Relaxed structures: P4mm PbTiO3(210) on F-43m GaSb(100)

2 cells of PbTiO3(210) on 4 of GaSb(100), with [1-20] along [01-1]; the film is strained by +4.5% and −0.8% in the plane and −0.8% along its normal. The learned potential PET-MAD placed the film on the substrate, for up to three pairs of terminations. DFT then relaxed up to 6 Å on each side of the interface, with the rest of the substrate held and the rest of the film rigid, and the same atoms of each slab alone.

The interface (32 Ga, 66 O, 22 Pb, 32 Sb and 22 Ti atoms), relaxed in r2SCAN+rVV10:
174
Lattice="0 8.6404 0 -8.6404 0 0 0 0 56" pbc="T T F"
Ga -8.632 -0.001 6.879
Ga -4.312 4.32 6.879
Sb -6.141 0 6.994
Sb -2.484 0.003 6.998
Sb -6.805 4.323 6.998
Sb -1.821 4.32 6.994
Ga -6.482 2.159 8.601
Ga -2.161 2.16 8.604
Ga -6.481 6.48 8.604
Ga -2.162 6.48 8.601
Sb -4.321 2.171 10.175
Sb 0 2.151 10.175
Sb -4.32 6.472 10.175
Sb -0.001 6.491 10.175
Ga -4.32 0 11.694
Ga 0 0 11.694
Ga -4.32 4.32 11.694
Ga 0 4.32 11.694
Sb -6.48 0 13.222
Sb -2.16 0 13.222
Sb -6.48 4.32 13.222
Sb -2.16 4.32 13.222
Ga -6.48 2.16 14.749
Ga -2.16 2.16 14.749
Ga -6.48 6.48 14.749
Ga -2.16 6.48 14.749
Sb -4.32 2.16 16.276
Sb 0 2.16 16.276
Sb -4.32 6.48 16.276
Sb 0 6.48 16.276
Ga -4.32 0 17.804
Ga 0 0 17.804
Ga -4.32 4.32 17.804
Ga 0 4.32 17.804
Sb -6.48 0 19.331
Sb -2.16 0 19.331
Sb -6.48 4.32 19.331
Sb -2.16 4.32 19.331
Ga -6.48 2.16 20.859
Ga -2.16 2.16 20.859
Ga -6.48 6.48 20.859
Ga -2.16 6.48 20.859
Sb -4.32 2.16 22.386
Sb 0 2.16 22.386
Sb -4.32 6.48 22.386
Sb 0 6.48 22.386
Ga -4.32 0 23.914
Ga 0 0 23.914
Ga -4.32 4.32 23.914
Ga 0 4.32 23.914
Sb -2.131 4.296 25.436
Sb -6.488 4.362 25.402
Sb -6.486 0.027 25.463
Sb -2.168 0.005 25.471
Ga -6.441 2.233 26.97
Ga -2.026 2.174 27.025
Ga -2.19 6.443 26.967
Ga -6.477 6.485 26.999
Sb -4.252 2.591 28.475
Sb -4.328 6.287 28.567
Sb -0.062 6.576 28.602
Sb -8.563 1.719 28.66
Ga -7.78 4.149 28.965
Ga -4.547 0.168 29.251
O -6.562 4.395 30.353
O -2.805 4.455 30.921
O -4.956 0.01 31.037
Ti -4.876 4.27 30.993
Ti -1.073 4.306 31.084
O -0.779 8.628 31.127
Pb -7.616 7.32 31.589
O -4.873 2.711 31.898
O -0.696 2.757 31.893
Pb -3.159 7.179 31.868
O -0.527 5.444 32.399
O -4.869 5.394 32.49
Ti -1.006 0.938 32.6
Ti -5.237 0.961 32.638
O -7.006 0.968 32.723
O -2.783 0.906 32.8
Pb -7.55 3.431 33.515
Pb -3.196 3.438 33.631
O -4.826 7.877 33.56
O -0.467 7.902 33.587
O -7.012 6.131 34.34
Ti -5.267 6.156 34.323
O -2.613 6.176 34.272
Ti -0.852 6.192 34.347
O -4.834 1.835 34.408
O -0.47 1.853 34.407
O -0.506 4.417 35.143
Pb -7.553 0.115 35.202
Pb -3.244 0.068 35.243
O -4.827 4.423 35.172
O -7.002 2.685 36.082
Ti -5.233 2.685 36.081
O -2.682 2.685 36.082
Ti -0.913 2.685 36.081
O -4.84 7.005 36.081
O -0.52 7.005 36.081
O -4.841 0.957 36.945
O -0.52 0.957 36.945
Pb -7.565 5.277 36.944
Pb -3.245 5.277 36.944
O -4.84 3.549 37.809
O -0.52 3.549 37.809
O -7.002 7.869 37.809
Ti -5.233 7.869 37.809
O -2.682 7.869 37.809
Ti -0.913 7.869 37.809
Pb -7.565 1.821 38.671
Pb -3.245 1.821 38.671
O -4.841 6.141 38.673
O -0.52 6.141 38.673
O -4.84 0.092 39.536
O -0.52 0.092 39.536
O -7.002 4.413 39.537
Ti -5.233 4.413 39.536
O -2.682 4.413 39.537
Ti -0.913 4.413 39.536
O -4.841 2.685 40.4
O -0.52 2.685 40.4
Pb -7.565 7.005 40.398
Pb -3.245 7.005 40.398
O -7.002 0.957 41.264
Ti -5.233 0.957 41.264
O -2.682 0.957 41.264
Ti -0.913 0.957 41.264
O -4.84 5.277 41.264
O -0.52 5.277 41.264
Pb -7.565 3.549 42.126
Pb -3.245 3.549 42.126
O -4.841 7.869 42.128
O -0.52 7.869 42.128
O -4.84 1.821 42.991
O -0.52 1.821 42.991
O -7.002 6.141 42.991
Ti -5.233 6.141 42.991
O -2.682 6.141 42.991
Ti -0.913 6.141 42.991
Pb -7.565 0.093 43.853
Pb -3.245 0.093 43.853
O -4.841 4.413 43.855
O -0.52 4.413 43.855
Ti -5.262 2.646 44.703
Ti -0.941 2.646 44.703
O -7.004 2.686 44.659
O -2.684 2.686 44.659
O -4.82 6.961 44.745
O -0.5 6.961 44.745
Pb -7.539 5.295 45.449
Pb -3.219 5.295 45.449
O -4.867 0.942 45.517
O -0.547 0.942 45.517
O -4.866 3.542 46.398
O -0.546 3.542 46.398
Ti -5.196 8.01 46.51
Ti -0.876 8.01 46.51
O -6.999 7.813 46.566
O -2.679 7.813 46.566
O -4.85 6.262 47.547
O -0.53 6.262 47.547
Pb -7.783 1.981 47.902
Pb -3.463 1.981 47.902
Ti -5.301 4.43 47.958
Ti -0.981 4.43 47.958
O -4.808 0.132 48.135
O -0.487 0.132 48.135
O -7.084 4.713 48.057
O -2.764 4.713 48.057
Pb -7.388 7.029 48.709
Pb -3.068 7.029 48.709
O -4.896 3.19 49.139
O -0.576 3.19 49.139

The strained slab of P4mm PbTiO3(210) alone (66 O, 22 Pb and 22 Ti atoms), relaxed in r2SCAN+rVV10:
110
Lattice="0 8.6404 0 -8.6404 0 0 0 0 32" pbc="T T F"
O -6.25 4.897 6.596
O -2.873 4.476 6.886
O -0.563 8.535 7.277
O -5.162 8.556 7.341
Ti -1.172 4.286 7.385
Ti -4.837 4.361 7.374
O -0.692 2.706 7.941
Pb -7.318 7.285 7.856
Pb -3.27 7.426 7.954
O -4.986 2.697 8.101
Ti -0.844 0.834 8.728
O -0.681 5.353 8.699
Ti -5.341 0.97 8.792
O -2.659 0.823 8.918
O -4.733 5.388 8.89
O -7.126 0.922 8.98
Pb -7.57 3.464 9.849
O -4.808 7.916 9.828
O -0.459 7.87 9.826
Pb -3.23 3.404 9.937
O -6.967 6.139 10.549
O -4.816 1.86 10.644
O -0.489 1.898 10.634
Ti -5.21 6.2 10.609
O -2.64 6.207 10.63
Ti -0.896 6.218 10.625
O -0.481 4.442 11.425
Pb -7.567 0.12 11.467
Pb -3.236 0.098 11.45
O -4.79 4.425 11.46
O -6.99 2.706 12.345
Ti -5.221 2.706 12.344
O -2.67 2.706 12.345
Ti -0.901 2.706 12.344
O -4.828 7.026 12.344
O -0.508 7.026 12.344
O -4.829 0.978 13.208
O -0.508 0.978 13.208
Pb -7.553 5.298 13.207
Pb -3.233 5.298 13.207
O -4.828 3.57 14.072
O -0.508 3.57 14.072
O -6.99 7.89 14.072
Ti -5.221 7.89 14.072
O -2.67 7.89 14.072
Ti -0.901 7.89 14.072
Pb -7.553 1.842 14.934
Pb -3.233 1.842 14.934
O -4.829 6.162 14.936
O -0.508 6.162 14.936
O -4.828 0.113 15.799
O -0.508 0.113 15.799
O -6.99 4.434 15.799
Ti -5.221 4.434 15.799
O -2.67 4.434 15.799
Ti -0.901 4.434 15.799
O -4.829 2.706 16.663
O -0.508 2.706 16.663
Pb -7.553 7.026 16.661
Pb -3.233 7.026 16.661
O -6.99 0.978 17.527
Ti -5.221 0.978 17.526
O -2.67 0.978 17.527
Ti -0.901 0.978 17.526
O -4.828 5.298 17.526
O -0.508 5.298 17.526
Pb -7.553 3.57 18.389
Pb -3.233 3.57 18.389
O -4.829 7.89 18.39
O -0.508 7.89 18.39
O -4.828 1.842 19.254
O -0.508 1.842 19.254
O -6.99 6.162 19.254
Ti -5.221 6.162 19.254
O -2.67 6.162 19.254
Ti -0.901 6.162 19.254
Pb -7.553 0.114 20.116
Pb -3.233 0.114 20.116
O -4.829 4.434 20.118
O -0.508 4.434 20.118
O -6.992 2.707 20.922
O -2.672 2.707 20.922
Ti -5.25 2.667 20.966
Ti -0.929 2.667 20.966
O -4.808 6.982 21.008
O -0.488 6.982 21.008
Pb -7.527 5.316 21.712
Pb -3.207 5.316 21.712
O -4.855 0.963 21.78
O -0.535 0.963 21.78
O -4.854 3.562 22.661
O -0.534 3.562 22.661
O -6.987 7.834 22.829
O -2.667 7.834 22.829
Ti -5.184 8.031 22.773
Ti -0.864 8.031 22.773
O -4.838 6.283 23.809
O -0.518 6.283 23.809
Pb -7.771 2.002 24.165
Pb -3.451 2.002 24.165
Ti -5.289 4.451 24.22
Ti -0.969 4.451 24.22
O -7.072 4.734 24.32
O -2.752 4.734 24.32
O -4.796 0.152 24.397
O -0.475 0.152 24.397
Pb -7.376 7.05 24.972
Pb -3.056 7.05 24.972
O -4.884 3.211 25.402
O -0.564 3.211 25.402

The interface (32 Ga, 66 O, 22 Pb, 32 Sb and 22 Ti atoms), relaxed in r2SCAN+rVV10:
174
Lattice="0 8.6404 0 -8.6404 0 0 0 0 56" pbc="T T F"
Ga -8.632 -0.001 6.845
Ga -4.312 4.32 6.845
Sb -6.141 0 6.961
Sb -2.484 0.003 6.965
Sb -6.805 4.323 6.965
Sb -1.821 4.32 6.961
Ga -6.482 2.159 8.568
Ga -2.161 2.16 8.57
Ga -6.481 6.48 8.57
Ga -2.162 6.48 8.568
Sb -4.321 2.171 10.141
Sb 0 2.151 10.142
Sb -4.32 6.472 10.142
Sb -0.001 6.491 10.141
Ga -4.32 0 11.661
Ga 0 0 11.661
Ga -4.32 4.32 11.661
Ga 0 4.32 11.661
Sb -6.48 0 13.188
Sb -2.16 0 13.188
Sb -6.48 4.32 13.188
Sb -2.16 4.32 13.188
Ga -6.48 2.16 14.715
Ga -2.16 2.16 14.715
Ga -6.48 6.48 14.715
Ga -2.16 6.48 14.715
Sb -4.32 2.16 16.243
Sb 0 2.16 16.243
Sb -4.32 6.48 16.243
Sb 0 6.48 16.243
Ga -4.32 0 17.77
Ga 0 0 17.77
Ga -4.32 4.32 17.77
Ga 0 4.32 17.77
Sb -6.48 0 19.298
Sb -2.16 0 19.298
Sb -6.48 4.32 19.298
Sb -2.16 4.32 19.298
Ga -6.48 2.16 20.825
Ga -2.16 2.16 20.825
Ga -6.48 6.48 20.825
Ga -2.16 6.48 20.825
Sb -4.32 2.16 22.353
Sb 0 2.16 22.353
Sb -4.32 6.48 22.353
Sb 0 6.48 22.353
Ga -4.32 0 23.88
Ga 0 0 23.88
Ga -4.32 4.32 23.88
Ga 0 4.32 23.88
Sb -6.484 0.021 25.421
Sb -2.151 0.023 25.435
Sb -6.51 4.312 25.379
Sb -2.123 4.301 25.41
Ga -6.585 6.457 26.905
Ga -2.196 6.469 26.925
Ga -6.593 2.204 26.963
Ga -2.089 2.178 27.009
Sb -4.345 2.485 28.433
Sb -4.377 6.094 28.41
Sb -0.014 6.636 28.577
Sb -8.609 1.864 28.664
Ga -4.887 8.614 28.924
Ga -8.316 4.283 29.798
O -5.977 8.625 30.495
O -6.715 4.33 30.849
Pb -2.32 2.423 31.008
Pb -2.645 6.721 31.056
Pb -7.636 7.192 31.491
O -0.712 4.204 31.58
O -0.742 0.035 31.79
Ti -5.176 4.527 31.843
O -4.998 2.33 31.898
O -4.862 6.286 31.864
Ti -5.067 0.561 31.982
O -3.337 0.013 32.336
O -3.233 4.246 32.309
Pb -7.716 2.698 32.53
Ti -1.616 4.633 33.34
O -1.705 6.401 33.345
O -6.015 0.02 33.431
Ti -1.528 0.308 33.386
O -1.644 2.127 33.402
O -5.91 4.28 33.515
O -8.543 4.244 34.233
O -8.616 0.017 34.406
Pb -4.191 2.64 34.423
Pb -4.314 6.934 34.354
O -2.548 4.288 35.081
O -2.609 8.555 35.123
Ti -6.89 0.345 35.173
O -6.857 2.107 35.173
Ti -6.873 4.693 35.178
O -6.834 6.433 35.206
Pb -0.785 2.668 35.986
O -5.124 4.261 36.04
Pb -0.821 7.015 35.972
O -5.148 8.585 36.033
Ti -3.402 0.33 36.872
O -3.402 2.098 36.872
O -7.722 4.257 36.872
Ti -3.402 4.65 36.872
O -3.402 6.418 36.872
O -7.722 8.577 36.872
Pb -5.995 2.662 37.734
O -1.674 4.257 37.736
Pb -5.995 6.982 37.734
O -1.674 8.578 37.736
Ti -8.586 0.33 38.599
O -8.586 2.098 38.599
O -4.266 4.257 38.599
Ti -8.586 4.65 38.599
O -8.586 6.418 38.599
O -4.266 8.577 38.599
Pb -2.538 2.662 39.461
O -6.858 4.257 39.463
Pb -2.538 6.982 39.461
O -6.858 8.578 39.463
Ti -5.13 0.33 40.326
O -5.13 2.098 40.327
O -0.81 4.257 40.326
Ti -5.13 4.65 40.326
O -5.13 6.418 40.327
O -0.81 8.577 40.326
Pb -7.723 2.662 41.189
O -3.402 4.257 41.191
Pb -7.723 6.982 41.189
O -3.402 8.578 41.191
Ti -1.674 0.33 42.054
O -1.674 2.098 42.054
O -5.994 4.257 42.054
Ti -1.674 4.65 42.054
O -1.674 6.418 42.054
O -5.994 8.577 42.054
Pb -4.266 2.662 42.916
O -8.586 4.257 42.918
Pb -4.266 6.982 42.916
O -8.586 8.578 42.918
Ti -6.858 0.33 43.781
O -6.859 2.098 43.782
O -2.538 4.257 43.781
Ti -6.858 4.65 43.781
O -6.859 6.418 43.782
O -2.538 8.577 43.781
Pb -0.803 2.67 44.666
O -5.125 4.225 44.68
Pb -0.803 6.99 44.666
O -5.125 8.545 44.68
Ti -3.366 0.326 45.505
O -3.391 2.072 45.536
O -7.692 4.236 45.48
Ti -3.366 4.646 45.505
O -3.391 6.392 45.536
O -7.692 8.556 45.48
Pb -6.145 2.653 46.274
O -1.672 4.212 46.292
Pb -6.145 6.973 46.274
O -1.672 8.532 46.292
O -0.056 2.163 47.165
O -0.056 6.484 47.165
O -4.168 4.301 47.341
O -4.168 8.622 47.341
Ti -0.025 0.369 47.353
Ti -0.025 4.689 47.353
O -6.86 0.074 48.06
O -6.86 4.394 48.06
Pb -2.218 2.618 48.161
Pb -2.218 6.939 48.161
Ti -5.243 0.315 48.742
Ti -5.243 4.635 48.742
O -1.006 0.121 48.81
O -1.006 4.441 48.81
O -5.054 1.994 49.162
O -5.054 6.314 49.162

The strained slab of P4mm PbTiO3(210) alone (66 O, 22 Pb and 22 Ti atoms), relaxed in r2SCAN+rVV10:
110
Lattice="0 8.6404 0 -8.6404 0 0 0 0 32" pbc="T T F"
O -6.148 4.277 6.738
O -6.579 0.117 6.952
Pb -2.568 2.546 7.151
Pb -2.386 6.857 7.252
O -4.87 6.732 7.734
O -0.72 4.198 7.796
O -0.811 8.627 7.82
O -4.718 1.993 7.895
Ti -5.14 0.233 7.97
Pb -7.403 2.859 7.969
Ti -5.096 4.943 7.963
O -3.316 4.38 8.265
Pb -7.692 7.278 8.26
O -3.238 8.509 8.568
O -1.811 2.205 9.353
Ti -1.482 4.555 9.408
O -1.657 6.37 9.372
Ti -1.586 0.405 9.45
O -5.966 4.364 9.502
O -5.939 8.589 9.604
Pb -4.269 2.655 10.441
O -8.574 4.296 10.424
O -8.563 8.638 10.366
Pb -4.169 6.991 10.502
O -2.59 4.259 11.184
Ti -6.862 4.699 11.247
O -2.54 8.597 11.204
Ti -6.872 0.381 11.261
O -6.817 2.126 11.272
O -6.859 6.442 11.287
Pb -0.764 7.021 12.041
Pb -0.792 2.728 12.091
O -5.137 4.29 12.116
O -5.114 8.585 12.12
Ti -3.392 0.345 12.952
O -3.392 2.113 12.953
O -7.712 4.272 12.952
Ti -3.392 4.665 12.952
O -3.392 6.433 12.953
O -7.712 8.592 12.952
Pb -5.985 2.676 13.815
O -1.664 4.272 13.816
Pb -5.985 6.997 13.815
O -1.664 8.592 13.816
Ti -8.576 0.345 14.68
O -8.576 2.113 14.68
O -4.256 4.272 14.68
Ti -8.576 4.665 14.68
O -8.576 6.433 14.68
O -4.256 8.592 14.68
Pb -2.529 2.676 15.542
O -6.848 4.272 15.544
Pb -2.529 6.997 15.542
O -6.848 8.592 15.544
Ti -5.12 0.345 16.407
O -5.12 2.113 16.407
O -0.8 4.272 16.407
Ti -5.12 4.665 16.407
O -5.12 6.433 16.407
O -0.8 8.592 16.407
Pb -7.713 2.676 17.269
O -3.392 4.272 17.271
Pb -7.713 6.997 17.269
O -3.392 8.592 17.271
Ti -1.664 0.345 18.134
O -1.664 2.113 18.135
O -5.984 4.272 18.134
Ti -1.664 4.665 18.134
O -1.664 6.433 18.135
O -5.984 8.592 18.134
Pb -4.256 2.676 18.997
O -8.576 4.272 18.998
Pb -4.256 6.997 18.997
O -8.576 8.592 18.998
Ti -6.848 0.345 19.862
O -6.848 2.113 19.862
O -2.528 4.272 19.862
Ti -6.848 4.665 19.862
O -6.848 6.433 19.862
O -2.528 8.592 19.862
Pb -0.793 2.685 20.746
Pb -0.793 7.005 20.746
O -5.115 4.24 20.76
O -5.115 8.56 20.76
Ti -3.356 0.341 21.585
O -3.381 2.087 21.617
O -7.682 4.251 21.561
Ti -3.356 4.661 21.585
O -3.381 6.407 21.617
O -7.682 8.571 21.561
Pb -6.135 2.668 22.354
O -1.662 4.226 22.372
Pb -6.135 6.988 22.354
O -1.662 8.547 22.372
O -0.046 2.178 23.245
O -0.046 6.499 23.245
Ti -0.015 0.384 23.434
O -4.158 4.316 23.421
Ti -0.015 4.704 23.434
O -4.158 8.637 23.421
O -6.85 0.089 24.141
O -6.85 4.409 24.141
Pb -2.208 2.633 24.241
Pb -2.208 6.954 24.241
Ti -5.233 0.33 24.823
Ti -5.233 4.65 24.823
O -0.996 0.136 24.891
O -0.996 4.456 24.891
O -5.044 2.009 25.242
O -5.044 6.329 25.242

The interface (32 Ga, 66 O, 22 Pb, 32 Sb and 22 Ti atoms), relaxed in r2SCAN+rVV10:
174
Lattice="0 8.6404 0 -8.6404 0 0 0 0 60.48" pbc="T T F"
Sb -2.249 0.001 7.852
Sb -6.569 4.321 7.852
Ga -2.153 1.584 9.84
Ga -6.476 2.728 9.837
Ga -6.473 5.904 9.84
Ga -2.156 7.048 9.837
Sb -8.637 2.159 11.261
Sb -4.316 2.17 11.257
Sb -8.636 6.491 11.257
Sb -4.317 6.479 11.261
Ga -8.618 0.004 12.813
Ga -4.343 0.006 12.802
Ga -4.298 4.324 12.813
Ga -0.023 4.326 12.802
Sb -6.48 0 14.341
Sb -2.16 0 14.341
Sb -6.48 4.32 14.341
Sb -2.16 4.32 14.341
Ga -6.48 2.16 15.869
Ga -2.16 2.16 15.869
Ga -6.48 6.48 15.869
Ga -2.16 6.48 15.869
Sb -4.32 2.16 17.396
Sb 0 2.16 17.396
Sb -4.32 6.48 17.396
Sb 0 6.48 17.396
Ga -4.32 0 18.924
Ga 0 0 18.924
Ga -4.32 4.32 18.924
Ga 0 4.32 18.924
Sb -6.48 0 20.451
Sb -2.16 0 20.451
Sb -6.48 4.32 20.451
Sb -2.16 4.32 20.451
Ga -6.48 2.16 21.979
Ga -2.16 2.16 21.979
Ga -6.48 6.48 21.979
Ga -2.16 6.48 21.979
Sb -4.32 2.16 23.506
Sb 0 2.16 23.506
Sb -4.32 6.48 23.506
Sb 0 6.48 23.506
Ga -4.32 0 25.033
Ga 0 0 25.033
Ga -4.32 4.32 25.033
Ga 0 4.32 25.033
Sb -6.48 0 26.561
Sb -2.16 0 26.561
Sb -6.48 4.32 26.561
Sb -2.16 4.32 26.561
Ga -2.051 2.176 28.064
Ga -6.585 6.466 28.137
Ga -2.081 6.484 28.06
Ga -6.515 2.158 28.161
Sb -4.293 6.445 29.537
Sb -4.209 2.078 29.632
Sb -0.028 2.554 29.725
Sb -0.095 6.195 29.783
Ga -8.427 0.07 30.393
Ga -3.588 4.303 30.871
Ga -4.213 8.511 31.169
Sb -6.541 0.332 32.205
Ga -7.369 4.13 32.265
Sb -1.703 4.946 32.586
O -3.173 8.463 32.705
O -7.11 3.429 34.138
O -2.628 3.756 34.106
Ti -2.451 7.722 34.142
O -0.611 7.914 34.098
Ti -7.487 7.734 34.353
Pb -5.407 1.956 34.626
Pb -1.023 2.249 34.823
O -6.934 6.123 34.894
O -2.973 6.24 35.11
O -2.702 0.228 35.609
O -6.859 0.182 35.683
Ti -7.276 4.388 35.741
Ti -3.153 4.465 35.779
O -4.907 4.357 35.876
O -0.417 4.387 35.87
O -2.59 2.724 36.621
O -6.915 2.688 36.682
Pb -5.282 6.944 36.713
Pb -0.985 6.874 36.833
Ti -3.004 0.986 37.408
O -0.436 0.969 37.427
Ti -7.321 1.004 37.494
O -4.746 0.965 37.498
O -6.912 5.328 37.521
O -2.607 5.272 37.536
Pb -5.337 3.527 38.348
O -6.937 7.884 38.321
O -2.596 7.865 38.289
Pb -1.033 3.513 38.355
O -6.939 1.83 39.214
O -2.619 1.83 39.214
Ti -7.332 6.151 39.214
O -4.781 6.151 39.214
Ti -3.012 6.151 39.214
O -0.46 6.151 39.214
Pb -5.344 0.103 40.076
Pb -1.024 0.103 40.076
O -6.94 4.423 40.078
O -2.619 4.423 40.078
Ti -7.332 2.694 40.941
O -4.781 2.695 40.942
Ti -3.012 2.694 40.941
O -0.46 2.695 40.942
O -6.939 7.014 40.941
O -2.619 7.014 40.941
O -6.94 0.966 41.805
O -2.619 0.966 41.805
Pb -5.344 5.287 41.803
Pb -1.024 5.287 41.803
O -6.939 3.558 42.669
O -2.619 3.558 42.669
Ti -7.332 7.879 42.669
O -4.781 7.879 42.669
Ti -3.012 7.879 42.669
O -0.46 7.879 42.669
Pb -5.344 1.831 43.531
Pb -1.024 1.831 43.531
O -6.94 6.151 43.533
O -2.619 6.151 43.533
O -6.939 0.102 44.396
O -2.619 0.102 44.396
Ti -7.332 4.423 44.396
O -4.781 4.423 44.396
Ti -3.012 4.423 44.396
O -0.46 4.423 44.396
O -6.94 2.694 45.26
O -2.619 2.694 45.26
Pb -5.344 7.015 45.258
Pb -1.024 7.015 45.258
Ti -7.332 0.966 46.123
O -4.781 0.967 46.124
Ti -3.012 0.966 46.123
O -0.46 0.967 46.124
O -6.939 5.286 46.123
O -2.619 5.286 46.123
Pb -5.344 3.559 46.986
Pb -1.024 3.559 46.986
O -6.94 7.879 46.987
O -2.619 7.879 46.987
Ti -7.361 6.112 47.836
Ti -3.04 6.112 47.836
O -4.783 6.152 47.792
O -0.462 6.152 47.792
O -6.919 1.787 47.877
O -2.599 1.787 47.877
Pb -5.318 0.12 48.581
Pb -0.998 0.12 48.581
O -6.966 4.407 48.649
O -2.646 4.407 48.649
O -6.965 7.007 49.53
O -2.645 7.007 49.53
Ti -7.295 2.836 49.643
Ti -2.975 2.836 49.643
O -4.778 2.639 49.698
O -0.458 2.639 49.698
O -6.949 1.087 50.679
O -2.629 1.087 50.679
Pb -5.562 5.447 51.034
Pb -1.242 5.447 51.034
Ti -7.4 7.896 51.09
Ti -3.08 7.896 51.09
O -4.862 8.179 51.19
O -0.542 8.179 51.19
O -6.907 3.597 51.267
O -2.586 3.597 51.267
Pb -5.167 1.855 51.842
Pb -0.846 1.855 51.842
O -6.995 6.656 52.272
O -2.674 6.656 52.272
